Relaxed structures from a DFT study of these cases:
- an O vacancy with added N near the interface of amorphous Al2O3 on amorphous InGa3Zn2O8
- an O vacancy near the interface of amorphous Al2O3 on amorphous InGa3Zn2O8

They can include metastable forms and reference structures, such as a clean host or a free molecule. Learned potentials proposed many of the starting structures, and made any amorphous part.

A periodic cell (Al52Ga30In10NO157Zn20, charge +4, net moment 1 μB), relaxed in r2SCAN:
270
Lattice="11 0 0 0 11 0 0 0 25.3497" pbc="T T T"
O 7.865 9.4 0.211
Ga 8.293 3.929 0.257
O 0.307 9.918 0.3
In 2.548 3.869 0.368
O 5.518 7.12 0.43
Zn 7.48 0.33 0.615
Zn 3.669 0.658 0.683
Ga 5.542 5.228 0.923
Ga 9.59 9.123 0.92
Ga 3.423 7.289 1.012
O 8.895 5.506 1.087
O 5.918 3.244 1.165
O 3.68 5.418 1.186
In 10.954 6.205 1.237
O 1.517 7.721 1.223
O 3.061 2.298 1.649
O 8.984 2.861 1.619
Zn 10.928 2.907 1.668
O 3.311 10.108 1.75
O 0.407 1.038 1.763
Zn 1.467 9.679 1.908
O 8.991 10.581 2.12
O 6.257 0.396 2.153
O 0.709 4.514 2.344
O 9.839 7.809 2.319
Ga 6.037 2.138 2.599
Zn 8.267 6.418 2.717
O 6.002 5.552 2.763
O 3.964 7.794 2.764
O 7.208 8.029 2.959
Ga 10.302 0.416 3.108
Zn 8.682 3.685 3.287
Ga 2.807 2.035 3.422
Ga 5.628 7.3 3.399
In 7.287 10.034 3.389
Ga 3.884 9.913 3.461
O 0.365 9.855 3.588
O 4.632 2.603 3.827
Zn 4.721 4.628 3.843
O 0.914 6.766 3.931
Ga 10.666 8.111 3.945
O 7.233 2.484 3.978
Ga 1.229 4.861 4.066
O 2.898 0.388 4.154
O 9.96 1.847 4.273
O 8.704 5.276 4.288
Zn 2.766 7.177 4.268
O 5.451 9.778 4.4
O 1.728 2.981 4.542
O 3.084 5.257 4.69
O 2.989 8.924 5.029
O 8.546 10.692 4.951
Zn 1.613 10.336 5.069
Ga 8.273 1.535 5.221
O 5.243 7.229 5.224
Ga 5.468 2.498 5.519
O 5.864 4.312 5.62
O 9.97 8.038 5.626
Zn 10.697 2.911 5.771
O 0.474 4.717 5.813
Ga 4.663 8.864 5.967
O 6.625 1.24 6.21
In 7.784 4.999 6.166
Zn 4.795 5.852 6.438
O 8.738 2.908 6.504
In 2.413 3.894 6.478
Zn 10.627 6.326 6.501
O 0.567 10.362 6.649
O 3.996 2.446 6.687
In 8.964 9.544 6.651
O 4.499 10.438 7.013
O 6.964 9.13 7.225
O 0.896 2.47 7.38
Ga 6.283 10.83 7.395
Zn 1.601 0.671 7.546
O 9.082 5.819 7.515
O 1.123 7.097 7.478
Ga 0.759 8.83 7.705
O 3.568 5.116 7.769
O 6.25 5.972 7.771
O 4.169 8.008 7.803
O 8.658 0.248 8.066
Ga 4.367 1.876 8.381
In 7.918 2.228 8.427
Zn 2.732 6.758 8.437
O 10.022 8.979 8.464
Ga 3.793 9.745 8.659
O 3.038 0.719 8.848
O 6.027 1.142 8.753
In 6.111 7.805 8.834
O 1.982 9.4 8.919
Ga 5.387 4.793 9.012
Ga 0.216 2.673 9.103
O 7.044 3.939 9.229
Zn 8.678 5.081 9.218
O 9.54 3.211 9.572
O 4.342 3.26 9.599
O 0.096 0.876 9.72
O 5.363 9.646 9.684
Ga 9.481 10.899 9.731
O 1.421 3.908 9.779
Ga 9.464 7.952 9.856
O 7.714 7.503 10.126
O 5.026 6.186 10.222
Zn 1.726 10.954 10.238
Zn 6.207 0.188 10.545
O 9.939 6.272 10.452
O 8.136 0.918 10.64
Ga 2.881 3.194 10.675
O 2.116 6.8 10.683
O 9.857 9.472 10.99
In 0.593 5.295 11.181
O 2.814 9.811 11.312
O 2.328 1.644 11.474
Ga 3.762 6.181 11.488
In 9.061 2.537 11.675
Zn 8.123 6.499 11.767
Ga 2.098 8.304 11.901
O 5.715 3.613 11.953
O 3.172 4.48 12.02
O 5.264 0.807 12.148
O 10.937 3.453 12.142
O 8.258 4.647 12.181
Zn 3.524 0.147 12.488
N 6.107 4.47 12.626
Ga 0.982 1.54 12.777
O 3.551 7.454 12.827
Ga 9.895 9.166 12.823
O 10.19 1.081 12.97
O 8.354 8.038 13.007
O 0.586 8.292 13.016
O 0.653 5.664 13.293
Ga 6.338 1.174 13.548
O 7.73 2.384 13.489
O 1.863 0.065 13.554
Zn 3.275 3.832 13.764
Al 0.237 4.069 13.879
Al 8.057 4.137 13.866
O 1.535 2.81 14.015
Al 0.654 7.064 14.347
Ga 7.201 8.727 14.277
O 6.749 10.49 14.275
O 9.74 9.941 14.483
O 9.648 4.003 14.591
Al 3.795 7.512 14.617
Ga 9.72 0.827 14.772
O 7.502 5.575 14.773
O 4.199 5.696 14.915
O 5.751 7.659 14.962
O 3.416 9.275 15.085
O 2.139 6.887 15.238
Al 2.074 10.506 15.192
O 5.562 1.553 15.251
O 10.261 7.325 15.396
Al 5.856 5.794 15.562
O 3.301 3.48 15.656
O 0.894 4.354 15.814
Al 8.665 6.573 15.845
O 10.746 1.961 15.91
Al 1.585 2.523 15.913
Al 2.589 5.261 15.933
Al 6.566 0.231 16.037
O 8.383 0.457 16.025
O 8.092 8.341 15.981
O 2.436 0.981 16.089
Al 10.031 9.033 16.067
O 0.747 9.684 16.06
Al 4.784 2.743 16.35
Al 10.01 3.708 16.382
O 5.86 4.162 16.47
O 8.298 3.038 16.742
Al 4.084 9.353 16.739
O 5.747 9.822 16.66
O 9.141 5.276 16.919
Al 6.368 8.157 16.946
O 6.847 6.378 17.068
O 4.357 7.673 17.188
Al 7.444 4.49 17.29
Al 8.341 1.482 17.461
O 6.684 1.059 17.74
O 2.754 5.378 17.665
O 2.96 10.183 17.674
O 1.672 2.638 17.825
Al 1.227 9.622 17.819
O 4.316 1.971 17.878
Al 2.735 0.994 18.081
O 10.274 9.142 18.053
O 10.404 3.492 18.188
O 1.544 7.935 18.222
Al 3.082 7.035 18.302
O 0.938 0.256 18.501
Al 1.426 4.377 18.46
O 9.487 0.94 18.608
Al 0.054 1.876 18.608
O 0.292 5.711 18.591
O 6.942 8.438 18.572
Al 9.625 5.058 18.949
O 7.659 4.801 19.02
Al 7.417 6.77 19.028
Al 10.915 7.401 18.992
Al 5.597 1.608 19.055
O 9.158 6.87 19.058
Al 9.604 10.315 19.358
O 4.711 9.161 19.744
Al 6.416 9.661 19.81
O 3.046 0.711 19.9
O 3.578 6.739 19.945
O 6.251 2.868 20.13
O 6.09 6.371 20.122
O 2.023 4.23 20.157
O 8.13 10.072 20.207
O 5.972 0.422 20.291
O 0.555 1.925 20.289
Al 1.225 0.182 20.43
Al 6.274 4.632 20.549
O 1.99 9.515 20.481
O 9.909 4.722 20.673
O 0.258 7.396 20.727
Al 3.646 10.17 20.738
O 10.588 10.4 20.769
Al 5.001 7.648 20.895
Al 3.068 5.43 20.96
Al 1.422 2.989 21.307
O 4.52 4.494 21.379
O 6.465 8.699 21.416
Al 6.798 1.656 21.502
Al 0.163 5.768 21.602
Al 1.752 8.093 21.589
O 3.612 8.417 21.944
Al 7.84 9.647 21.922
O 8.44 2.373 21.951
O 7.322 4.879 22.017
O 1.925 6.233 22.031
Al 8.988 4.215 22.112
O 1.218 0.353 22.245
O 2.782 2.46 22.33
O 0.505 3.976 22.412
O 4.069 10.957 22.415
Al 4.285 3.298 22.642
Al 10.794 10.229 22.573
O 7.131 0.13 22.684
O 5.761 2.368 22.798
O 5.177 6.653 22.832
O 9.269 9.09 22.761
O 9.883 5.956 22.856
Al 2.647 0.811 23.046
O 0.901 8.819 23.069
Al 6.643 5.848 23.339
Al 4.272 8.005 23.514
Al 5.501 10.866 23.472
Al 8.861 1.774 23.575
Al 9.366 7.473 23.554
O 10.157 0.588 23.89
O 9.363 3.609 23.955
O 7.653 7.177 23.956
Al 0.123 4.012 24.094
O 5.5 9.194 24.086
O 4.195 3.526 24.394
O 2.228 0.549 24.704
Al 5.822 2.61 24.721
O 6.672 4.65 24.72
O 2.959 7.975 24.659
O 7.622 1.961 24.845
Al 1.132 8.395 24.806
O 5.241 0.876 24.903
O 0.993 5.21 25.012
O 10.344 7.718 25.013
Al 6.672 8.235 25.023
O 0.657 2.642 25.094
Al 0.53 0.772 25.247

A periodic cell (Al52Ga30In10NO157Zn20, charge +4, net moment 1 μB), relaxed in r2SCAN:
270
Lattice="11 0 0 0 11 0 0 0 25.3497" pbc="T T T"
O 7.865 9.397 0.216
Ga 8.296 3.928 0.258
O 0.308 9.915 0.302
In 2.551 3.868 0.37
O 5.521 7.117 0.437
Zn 7.48 0.329 0.62
Zn 3.671 0.657 0.687
Ga 5.544 5.226 0.93
Ga 9.591 9.121 0.923
Ga 3.422 7.286 1.019
O 8.895 5.505 1.088
O 5.918 3.243 1.17
O 3.681 5.416 1.191
In 10.954 6.202 1.241
O 1.518 7.719 1.227
O 8.992 2.857 1.615
O 3.064 2.297 1.653
Zn 10.936 2.906 1.67
O 0.41 1.035 1.766
O 3.311 10.109 1.756
Zn 1.468 9.678 1.911
O 8.992 10.58 2.122
O 6.258 0.399 2.159
O 9.84 7.807 2.322
O 0.709 4.514 2.351
Ga 6.038 2.141 2.607
Zn 8.267 6.418 2.719
O 5.999 5.553 2.772
O 3.962 7.793 2.771
O 7.209 8.029 2.971
Ga 10.302 0.415 3.11
Zn 8.693 3.679 3.284
Ga 2.808 2.036 3.426
Ga 5.627 7.302 3.406
In 7.288 10.035 3.393
Ga 3.883 9.915 3.467
O 0.365 9.854 3.589
O 4.632 2.603 3.838
Zn 4.719 4.629 3.85
O 0.918 6.766 3.935
Ga 10.668 8.109 3.948
O 7.238 2.491 3.979
Ga 1.229 4.864 4.074
O 2.897 0.391 4.161
O 9.96 1.85 4.272
O 8.712 5.273 4.281
Zn 2.768 7.18 4.282
O 5.45 9.782 4.404
O 1.732 2.985 4.546
O 3.088 5.26 4.708
O 2.99 8.929 5.038
O 8.549 10.696 4.952
Zn 1.609 10.337 5.072
Ga 8.271 1.537 5.223
O 5.237 7.237 5.231
Ga 5.461 2.499 5.533
O 5.863 4.314 5.629
O 9.972 8.04 5.628
Zn 10.7 2.908 5.77
O 0.475 4.717 5.821
Ga 4.666 8.875 5.973
O 6.621 1.24 6.206
In 7.789 4.991 6.154
Zn 4.792 5.857 6.441
O 8.738 2.906 6.506
In 2.409 3.896 6.488
Zn 10.628 6.328 6.511
O 0.561 10.364 6.65
O 3.999 2.459 6.712
In 8.968 9.548 6.652
O 4.504 10.441 7.025
O 6.962 9.134 7.219
O 0.9 2.463 7.375
Ga 6.29 10.84 7.407
Zn 1.607 0.665 7.548
O 9.07 5.823 7.501
O 1.139 7.102 7.462
Ga 0.755 8.83 7.705
O 3.578 5.11 7.79
O 6.239 5.985 7.778
O 4.168 8.012 7.825
O 8.635 0.247 8.071
Ga 4.368 1.89 8.409
In 7.919 2.242 8.435
Zn 2.728 6.759 8.454
O 10.019 8.978 8.463
Ga 3.795 9.752 8.674
O 6.028 1.157 8.756
In 6.122 7.825 8.821
O 3.039 0.728 8.857
O 1.978 9.414 8.913
Ga 5.371 4.788 8.991
Ga 0.215 2.675 9.095
O 7.037 3.956 9.23
Zn 8.673 5.104 9.218
O 9.544 3.227 9.559
O 0.083 0.88 9.716
O 4.368 3.254 9.658
O 5.373 9.664 9.692
Ga 9.464 10.914 9.739
O 1.421 3.912 9.765
Ga 9.456 7.958 9.861
O 7.708 7.48 10.121
O 4.975 6.169 10.221
Zn 1.712 10.96 10.236
O 9.963 6.28 10.396
Zn 6.194 0.225 10.559
O 8.129 0.947 10.638
Ga 2.865 3.191 10.682
O 2.085 6.807 10.684
O 9.833 9.482 10.992
In 0.561 5.276 11.183
O 2.805 9.816 11.309
O 2.309 1.636 11.469
Ga 3.7 6.189 11.515
In 9.046 2.583 11.665
Zn 8.083 6.47 11.773
Ga 2.061 8.322 11.902
O 3.138 4.469 12.028
O 5.226 0.886 12.141
O 0 3.396 12.142
O 8.456 4.655 12.188
N 5.817 5.588 12.312
Zn 3.494 0.173 12.478
O 5.8 4.449 12.516
Ga 0.943 1.561 12.763
O 3.492 7.473 12.841
Ga 9.867 9.159 12.825
O 10.143 1.105 12.998
O 8.328 8.041 13.001
O 0.553 8.281 13.013
O 0.629 5.649 13.293
O 7.616 2.477 13.427
O 1.825 0.066 13.545
Ga 6.304 1.207 13.551
Zn 3.294 3.796 13.761
Al 8.131 4.15 13.83
Al 0.258 4.048 13.886
O 1.547 2.786 14.035
Al 0.635 7.051 14.344
Ga 7.179 8.739 14.268
O 6.734 10.509 14.255
O 9.742 9.929 14.491
O 9.674 3.941 14.607
Al 3.773 7.511 14.622
O 7.472 5.542 14.735
Ga 9.749 0.804 14.801
O 4.189 5.698 14.927
O 5.741 7.656 14.953
O 3.401 9.273 15.089
O 2.119 6.877 15.24
Al 2.061 10.505 15.18
O 5.552 1.555 15.266
O 10.241 7.31 15.395
Al 5.844 5.789 15.577
O 3.308 3.475 15.661
O 0.9 4.34 15.824
Al 8.634 6.567 15.843
Al 1.597 2.509 15.924
Al 2.584 5.253 15.934
Al 6.561 0.232 16.029
O 8.376 0.456 16.018
O 10.761 1.933 15.953
O 8.08 8.345 15.97
O 2.447 0.964 16.093
Al 10.029 9.016 16.069
O 0.743 9.678 16.062
Al 4.783 2.743 16.368
Al 10.017 3.689 16.396
O 5.856 4.163 16.494
O 5.743 9.819 16.647
Al 4.079 9.352 16.738
O 8.305 3.021 16.767
O 9.134 5.262 16.9
Al 6.368 8.16 16.94
O 6.866 6.38 17.044
O 4.359 7.669 17.187
Al 7.45 4.473 17.294
Al 8.338 1.46 17.468
O 6.681 1.04 17.746
O 2.753 5.372 17.667
O 2.966 10.173 17.692
O 1.681 2.627 17.832
Al 1.232 9.616 17.819
O 4.318 1.967 17.892
Al 2.74 0.983 18.091
O 10.274 9.132 18.056
O 10.418 3.492 18.198
O 1.547 7.93 18.223
Al 3.083 7.029 18.303
O 0.94 0.246 18.506
Al 1.42 4.369 18.459
O 9.49 0.928 18.612
Al 0.059 1.865 18.604
O 0.291 5.71 18.588
O 6.939 8.431 18.569
O 7.662 4.804 19.019
Al 9.627 5.056 18.954
Al 7.42 6.768 19.033
Al 10.918 7.399 18.992
Al 5.602 1.6 19.061
O 9.159 6.866 19.054
Al 9.608 10.305 19.363
O 4.713 9.156 19.75
Al 6.417 9.655 19.814
O 3.046 0.704 19.91
O 3.579 6.734 19.946
O 6.258 2.864 20.132
O 6.091 6.367 20.122
O 2.018 4.227 20.158
O 8.132 10.061 20.209
O 5.977 0.417 20.299
O 0.555 1.918 20.289
Al 1.225 0.176 20.434
O 1.99 9.508 20.488
Al 6.273 4.628 20.553
O 9.907 4.721 20.676
O 0.258 7.39 20.729
Al 3.645 10.162 20.745
O 10.589 10.393 20.775
Al 5.001 7.643 20.898
Al 3.067 5.425 20.959
Al 1.42 2.982 21.306
O 4.52 4.489 21.379
O 6.468 8.69 21.419
Al 6.801 1.652 21.507
Al 0.164 5.763 21.604
Al 1.752 8.087 21.592
O 3.614 8.411 21.948
Al 7.841 9.642 21.925
O 8.442 2.369 21.956
O 7.323 4.875 22.019
O 1.926 6.227 22.034
Al 8.989 4.211 22.116
O 1.218 0.349 22.25
O 2.781 2.457 22.332
O 0.504 3.971 22.413
O 4.07 10.951 22.421
Al 4.285 3.293 22.643
Al 10.796 10.224 22.578
O 7.132 0.125 22.688
O 5.761 2.365 22.8
O 5.178 6.646 22.836
O 9.27 9.085 22.766
O 9.885 5.952 22.86
Al 2.647 0.807 23.049
O 0.902 8.813 23.073
Al 6.644 5.843 23.343
Al 4.273 7.999 23.518
Al 5.502 10.861 23.477
Al 8.864 1.771 23.581
Al 9.367 7.469 23.558
O 10.158 0.585 23.895
O 9.365 3.606 23.958
O 7.654 7.172 23.96
Al 0.126 4.009 24.096
O 5.501 9.189 24.089
O 4.196 3.523 24.396
O 2.231 0.546 24.708
Al 5.823 2.608 24.725
O 6.673 4.645 24.723
O 2.961 7.971 24.664
O 7.622 1.959 24.848
Al 1.133 8.39 24.811
O 5.243 0.873 24.907
O 0.994 5.207 25.015
O 10.345 7.714 25.018
Al 6.674 8.231 25.026
O 0.662 2.639 25.096
Al 0.532 0.769 25.25

A periodic cell (Al52Ga30In10NO157Zn20, charge +3, net moment 2 μB), relaxed in r2SCAN:
270
Lattice="11 0 0 0 11 0 0 0 25.3497" pbc="T T T"
O 7.871 9.389 0.207
Ga 8.295 3.936 0.264
O 0.304 9.91 0.302
In 2.541 3.862 0.377
O 5.521 7.119 0.439
Zn 7.51 0.322 0.627
Zn 3.661 0.65 0.681
Ga 5.537 5.22 0.921
Ga 9.59 9.107 0.927
Ga 3.422 7.289 1.007
O 8.904 5.507 1.094
O 5.907 3.229 1.164
O 3.676 5.418 1.172
In 10.964 6.197 1.248
O 1.517 7.718 1.216
O 8.977 2.86 1.62
O 3.059 2.287 1.65
Zn 10.921 2.894 1.681
O 3.307 10.098 1.743
O 0.397 1.024 1.764
Zn 1.463 9.673 1.914
O 6.263 0.377 2.144
O 8.992 10.57 2.12
O 0.728 4.495 2.338
O 9.848 7.799 2.329
Ga 6.04 2.118 2.595
Zn 8.275 6.409 2.736
O 6.003 5.543 2.753
O 3.963 7.79 2.755
O 7.213 8.024 2.954
Ga 10.304 0.396 3.122
Zn 8.676 3.672 3.302
Ga 2.817 2.022 3.427
Ga 5.629 7.295 3.381
In 7.289 10.027 3.405
Ga 3.876 9.895 3.457
O 0.369 9.839 3.596
O 4.643 2.575 3.832
Zn 4.751 4.606 3.857
O 0.935 6.745 3.9
O 7.246 2.45 3.965
Ga 10.684 8.085 3.959
O 2.882 0.368 4.144
Ga 1.25 4.842 4.066
O 9.971 1.842 4.269
O 8.692 5.264 4.299
Zn 2.784 7.157 4.277
O 5.447 9.768 4.392
O 1.742 2.969 4.542
O 3.102 5.238 4.681
O 8.583 10.672 4.947
O 2.986 8.915 5.019
Zn 1.612 10.328 5.094
Ga 8.286 1.517 5.223
O 5.229 7.223 5.198
Ga 5.479 2.476 5.531
O 5.882 4.29 5.606
O 10.001 7.999 5.639
Zn 10.694 2.906 5.784
O 0.494 4.704 5.812
Ga 4.654 8.854 5.969
O 6.64 1.207 6.193
In 7.789 5.007 6.201
Zn 4.792 5.845 6.413
O 8.745 2.887 6.501
In 2.419 3.869 6.492
Zn 10.685 6.308 6.566
O 4.018 2.437 6.702
In 9.021 9.533 6.667
O 0.562 10.298 6.668
O 4.519 10.44 7
O 7.005 9.123 7.22
O 0.897 2.436 7.368
Ga 6.301 10.812 7.402
O 9.129 5.778 7.535
O 1.232 7.043 7.502
Zn 1.549 0.619 7.616
O 6.279 5.984 7.707
Ga 0.798 8.761 7.735
O 3.609 5.079 7.752
O 4.185 8.017 7.772
O 8.687 0.227 8.08
Ga 4.381 1.885 8.405
In 7.936 2.221 8.436
O 10.049 8.886 8.457
Zn 2.825 6.718 8.582
O 6.047 1.145 8.741
Ga 3.814 9.749 8.65
In 6.126 7.799 8.81
O 3.058 0.715 8.851
O 2.002 9.415 8.923
Ga 5.383 4.8 8.963
Ga 0.227 2.67 9.098
O 7.047 3.958 9.163
Zn 8.697 5.088 9.259
O 9.549 3.198 9.562
O 0.122 0.852 9.684
O 4.391 3.252 9.652
O 1.443 3.9 9.729
O 5.401 9.66 9.659
Ga 9.483 10.912 9.76
Ga 9.458 7.907 9.871
O 4.856 6.258 10.028
O 7.712 7.393 10.113
Zn 1.757 10.951 10.269
Zn 6.21 0.216 10.548
O 9.989 6.248 10.464
O 8.141 0.948 10.636
Ga 2.885 3.196 10.673
O 2.18 6.792 10.693
O 9.808 9.46 10.976
In 0.678 5.297 11.188
O 2.851 9.801 11.329
O 2.329 1.633 11.45
Ga 3.909 6.116 11.579
In 9.069 2.58 11.678
Zn 8.079 6.412 11.798
Ga 2.145 8.272 11.894
O 3.03 4.488 12.009
O 5.255 0.877 12.13
O 0.001 3.43 12.124
O 8.289 4.574 12.174
Zn 3.525 0.171 12.489
N 5.589 5.212 12.555
Ga 0.988 1.591 12.766
Ga 9.886 9.142 12.807
O 10.198 1.095 12.945
O 3.562 7.447 12.861
O 8.335 8.016 12.991
O 0.595 8.307 12.994
O 5.555 4.163 13.252
O 0.605 5.681 13.293
O 1.862 0.096 13.545
Ga 6.318 1.212 13.546
O 7.756 2.347 13.525
Zn 3.454 3.81 13.751
Al 8.049 4.113 13.847
Al 0.256 4.072 13.865
O 1.576 2.833 14.017
Al 0.634 7.081 14.329
Ga 7.19 8.734 14.257
O 6.72 10.497 14.256
O 9.715 9.951 14.45
O 9.656 3.991 14.574
Ga 9.698 0.85 14.733
Al 3.767 7.524 14.654
O 7.503 5.558 14.765
O 4.159 5.753 15.033
O 5.754 7.671 14.981
O 3.395 9.291 15.1
O 2.095 6.906 15.247
Al 2.055 10.523 15.175
O 5.546 1.554 15.257
O 10.241 7.345 15.379
Al 5.851 5.775 15.544
O 3.301 3.491 15.673
O 0.882 4.352 15.83
Al 8.656 6.577 15.826
O 10.744 1.956 15.899
Al 1.599 2.532 15.894
Al 2.573 5.269 15.93
Al 6.558 0.232 16.019
O 8.38 0.447 16.011
O 8.083 8.352 15.97
Al 9.999 9.053 16.041
O 0.719 9.708 16.047
O 2.436 0.98 16.093
Al 4.777 2.75 16.356
Al 10.024 3.716 16.362
O 5.865 4.155 16.481
O 8.316 3.043 16.74
O 5.731 9.838 16.662
Al 4.066 9.38 16.751
O 9.142 5.287 16.91
Al 6.342 8.158 16.915
O 6.842 6.38 17.06
O 4.333 7.702 17.2
Al 7.449 4.492 17.275
Al 8.345 1.48 17.436
O 6.69 1.067 17.73
O 2.717 5.388 17.669
O 2.94 10.194 17.696
O 1.668 2.631 17.825
Al 1.203 9.635 17.799
O 4.315 1.971 17.887
O 10.254 9.154 18.049
Al 2.725 1.005 18.08
O 10.424 3.514 18.183
O 1.522 7.956 18.226
Al 3.053 7.044 18.288
Al 1.386 4.38 18.443
O 0.916 0.256 18.508
O 9.477 0.957 18.607
Al 0.051 1.883 18.598
O 0.275 5.734 18.601
O 6.914 8.441 18.552
Al 9.611 5.075 18.939
Al 5.612 1.617 19.043
O 7.653 4.804 19.009
Al 7.394 6.774 19
Al 10.892 7.423 18.992
O 9.136 6.884 19.06
Al 9.597 10.329 19.35
O 4.697 9.175 19.742
Al 6.406 9.665 19.793
O 3.021 0.725 19.907
O 3.562 6.745 19.931
O 6.256 2.871 20.131
O 1.998 4.231 20.147
O 6.078 6.373 20.112
O 8.12 10.072 20.195
O 5.962 0.426 20.282
O 0.535 1.929 20.287
Al 1.209 0.188 20.429
Al 6.272 4.637 20.541
O 1.984 9.524 20.503
O 9.895 4.727 20.665
O 0.243 7.409 20.73
Al 3.635 10.19 20.729
O 10.572 10.403 20.77
Al 3.055 5.428 20.937
Al 4.983 7.657 20.866
Al 1.41 2.99 21.299
O 4.508 4.494 21.365
O 6.454 8.694 21.402
Al 6.791 1.657 21.501
Al 0.151 5.772 21.587
Al 1.747 8.092 21.588
O 3.611 8.396 21.942
Al 7.83 9.642 21.909
O 8.435 2.37 21.956
O 7.319 4.876 22.014
O 1.912 6.227 22.017
Al 8.987 4.213 22.108
O 1.2 0.364 22.248
O 2.772 2.467 22.33
O 0.483 3.968 22.408
O 4.056 10.954 22.412
Al 4.277 3.306 22.639
Al 10.785 10.228 22.572
O 7.114 0.124 22.672
O 5.754 2.374 22.795
O 9.257 9.088 22.756
O 9.877 5.955 22.851
O 5.174 6.628 22.859
Al 2.635 0.815 23.043
O 0.894 8.819 23.071
Al 6.646 5.838 23.343
Al 4.272 7.989 23.51
Al 5.49 10.856 23.468
Al 8.858 1.775 23.581
Al 9.364 7.472 23.553
O 10.146 0.583 23.896
O 9.356 3.608 23.961
O 7.653 7.17 23.957
Al 0.119 4.006 24.094
O 5.498 9.185 24.08
O 4.19 3.525 24.394
O 2.219 0.546 24.701
Al 5.814 2.597 24.722
O 6.677 4.644 24.728
O 2.957 7.974 24.654
O 7.614 1.945 24.845
Al 1.129 8.392 24.806
O 5.222 0.871 24.891
O 0.99 5.205 25.009
O 10.342 7.711 25.013
Al 6.671 8.229 25.022
O 0.649 2.636 25.097
Al 0.522 0.766 25.251
